Relaxed crystal structures

TbAsTe (Pnma), relaxed in r2SCAN:
{"group": "Pnma", "cell": {"a": 18.326, "b": 4.062, "c": 4.136}, "sites": [["Tb", "4c", 0.1291, 0.25, 0.2262], ["As", "4c", 0.0034, 0.25, 0.6956], ["Te", "4c", 0.3125, 0.25, 0.2282]]}

TbSbTe (Pnma), relaxed in r2SCAN:
{"group": "Pnma", "cell": {"a": 18.666, "b": 4.276, "c": 4.268}, "sites": [["Tb", "4c", 0.1383, 0.25, 0.2405], ["Sb", "4c", 0.0006, 0.25, 0.739], ["Te", "4c", 0.3117, 0.25, 0.2419]]}

LuAsTe (Pnma), relaxed in r2SCAN:
{"group": "Pnma", "cell": {"a": 18.014, "b": 4.01, "c": 4.02}, "sites": [["Lu", "4c", 0.1278, 0.25, 0.2324], ["As", "4c", 0.0018, 0.25, 0.7093], ["Te", "4c", 0.3131, 0.25, 0.2348]]}
